Relaxed structures: I4/mmm MoSi2(001) on Fm-3m CdF2(111)

6 cells of MoSi2(001) on 5 of CdF2(111), with [010] along [1-21]; the film is strained by +3.0% and −0.9% in the plane and +0.0% along its normal. The learned potential PET-MAD placed the film on the substrate, for up to three pairs of terminations. DFT then relaxed up to 6 Å on each side of the interface, with the rest of the substrate held and the rest of the film rigid, and the same atoms of each slab alone.

The interface (30 Cd, 60 F, 18 Mo and 36 Si atoms), relaxed in r2SCAN+rVV10:
144
Lattice="0 6.5872 0 -9.5078 -3.2936 0 0 0 43.2" pbc="T T F"
F -9.506 -3.29 6.863
F -7.605 0.004 6.863
F -3.802 0.004 6.863
F -5.703 3.297 6.863
F -1.9 3.297 6.863
Cd -7.603 -2.194 7.641
Cd -9.504 1.1 7.641
Cd -5.701 1.1 7.641
Cd -1.898 1.1 7.641
Cd -3.8 4.394 7.641
F -9.506 -1.096 8.437
F -5.703 -1.096 8.437
F -7.604 2.197 8.437
F -3.801 2.197 8.437
F -1.899 5.491 8.437
F -7.605 -2.195 9.98
F -9.507 1.099 9.98
F -5.704 1.099 9.98
F -1.9 1.099 9.98
F -3.802 4.393 9.98
Cd -5.704 -1.098 10.743
Cd -7.606 2.196 10.743
Cd -3.803 2.196 10.743
Cd 0.001 2.196 10.743
Cd -1.901 5.489 10.743
F -7.607 0 11.526
F -3.803 0 11.526
F 0 0 11.526
F -5.705 3.293 11.526
F -1.902 3.293 11.526
F -5.705 -1.098 13.065
F -7.606 2.196 13.065
F -3.803 2.196 13.065
F 0 2.196 13.065
F -1.902 5.489 13.065
Cd -7.606 0 13.841
Cd -3.803 0 13.841
Cd 0 0 13.841
Cd -5.705 3.294 13.841
Cd -1.902 3.294 13.841
F -7.606 -2.196 14.617
F -5.705 1.098 14.617
F -1.902 1.098 14.617
F -3.803 4.391 14.617
F 0 4.391 14.617
F -7.606 0 16.17
F -3.803 0 16.17
F 0 0 16.17
F -5.705 3.294 16.17
F -1.902 3.294 16.17
Cd -7.606 -2.196 16.946
Cd -5.705 1.098 16.946
Cd -1.902 1.098 16.946
Cd -3.803 4.391 16.946
Cd 0 4.391 16.946
F -5.705 -1.098 17.723
F -7.606 2.196 17.723
F -3.803 2.196 17.723
F 0 2.196 17.723
F -1.902 5.489 17.723
F -7.628 -2.218 19.302
F -5.746 1.136 19.283
F -1.88 1.077 19.303
F -0.001 4.335 19.297
F -3.762 4.43 19.283
Cd -5.761 -1.062 19.989
Cd -7.638 2.142 20.047
Cd -3.747 2.232 19.988
Cd -1.87 5.436 20.047
Cd 0 2.195 20.147
F -3.891 0.065 20.747
F -5.618 3.358 20.748
F 0 6.562 20.807
F -7.58 -0.081 20.949
F -1.928 3.213 20.949
F -7.38 2.255 22.408
F 0 4.301 22.352
F -2.128 5.551 22.407
F -5.755 -1.03 22.604
F -3.754 2.264 22.604
F -0.001 1.833 22.685
Cd -3.833 0.061 22.942
Cd -5.675 3.355 22.943
Cd 0 6.306 23.096
Cd -7.771 0.041 23.41
Cd -1.738 3.335 23.409
F -7.742 -2.65 24.503
F -1.766 0.642 24.504
F -4.932 0.879 24.624
F -4.578 4.178 24.625
Si -7.975 0.585 25.977
Si -1.535 3.873 25.978
Si -7.923 -2.651 26.209
Si -1.584 0.645 26.21
Si -4.798 0.662 26.307
Si -4.71 3.95 26.306
Mo 0 5.555 27.341
Mo -3.158 -0.99 27.448
Mo -6.35 2.304 27.448
Mo 0.001 2.269 27.414
Mo -6.341 -1.015 27.456
Mo -3.167 2.278 27.457
Si -7.934 0.636 28.642
Si -1.574 3.93 28.642
Si -7.953 -2.659 28.718
Si -4.738 0.637 28.75
Si -1.555 0.633 28.718
Si -4.769 3.932 28.75
Si -6.348 -1.005 30.008
Si -3.161 -1.017 30.006
Si -6.347 2.277 30.006
Si -3.16 2.289 30.008
Si 0 2.295 30.002
Si 0 5.559 29.995
Mo -7.923 -2.658 31.302
Mo -7.923 0.635 31.302
Mo -4.754 0.635 31.302
Mo -1.584 0.635 31.302
Mo -4.754 3.929 31.302
Mo -1.584 3.929 31.302
Si -6.339 -1.011 32.569
Si -3.17 -1.011 32.569
Si -6.339 2.283 32.569
Si -3.17 2.283 32.569
Si 0 2.283 32.569
Si 0 5.576 32.569
Si -7.923 -2.66 33.868
Si -7.923 0.634 33.868
Si -4.754 0.634 33.868
Si -1.585 0.634 33.868
Si -4.754 3.928 33.868
Si -1.585 3.928 33.868
Mo -6.34 -1.014 35.124
Mo -3.17 -1.014 35.124
Mo -6.34 2.279 35.124
Mo -3.17 2.279 35.124
Mo -0.001 2.28 35.124
Mo -0.001 5.573 35.124
Si -7.921 -2.662 36.35
Si -7.921 0.632 36.35
Si -4.752 0.631 36.35
Si -1.583 0.631 36.35
Si -4.752 3.925 36.35
Si -1.583 3.925 36.35

The strained slab of I4/mmm MoSi2(001) alone (18 Mo and 36 Si atoms), relaxed in r2SCAN+rVV10:
54
Lattice="0 6.5872 0 -9.5078 -3.2936 0 0 0 24" pbc="T T F"
Si -7.924 0.625 6.95
Si -1.585 0.625 6.95
Si -7.924 -2.669 6.95
Si -4.754 0.625 6.95
Si -4.754 3.919 6.95
Si -1.585 3.919 6.95
Mo -6.339 -1.022 8.131
Mo -3.17 -1.022 8.131
Mo -6.339 2.272 8.131
Mo -3.17 2.272 8.131
Mo -0.001 2.272 8.131
Mo -0.001 5.565 8.131
Si -7.924 -2.669 9.417
Si -7.924 0.625 9.417
Si -4.754 0.625 9.417
Si -1.585 0.625 9.417
Si -4.754 3.919 9.417
Si -1.585 3.919 9.417
Si -6.34 -1.022 10.705
Si -3.17 -1.022 10.705
Si -6.34 2.272 10.705
Si -3.17 2.272 10.705
Si -0.001 2.272 10.705
Si -0.001 5.565 10.705
Mo -7.924 -2.669 12.003
Mo -7.924 0.625 12.003
Mo -4.755 0.625 12.003
Mo -1.586 0.625 12.003
Mo -4.755 3.918 12.003
Mo -1.586 3.918 12.003
Si -6.34 -1.022 13.27
Si -3.171 -1.022 13.27
Si -6.34 2.272 13.27
Si -3.171 2.272 13.27
Si -0.002 2.272 13.27
Si -0.002 5.566 13.27
Si -7.925 -2.67 14.57
Si -7.925 0.623 14.57
Si -4.755 0.623 14.57
Si -1.586 0.623 14.57
Si -4.755 3.917 14.57
Si -1.586 3.917 14.57
Mo -6.341 -1.025 15.825
Mo -3.172 -1.025 15.825
Mo -6.341 2.269 15.825
Mo -3.172 2.269 15.825
Mo -0.002 2.269 15.825
Mo -0.002 5.562 15.825
Si -7.922 -2.673 17.051
Si -7.922 0.621 17.051
Si -4.753 0.621 17.051
Si -1.584 0.621 17.051
Si -4.753 3.915 17.051
Si -1.584 3.914 17.051
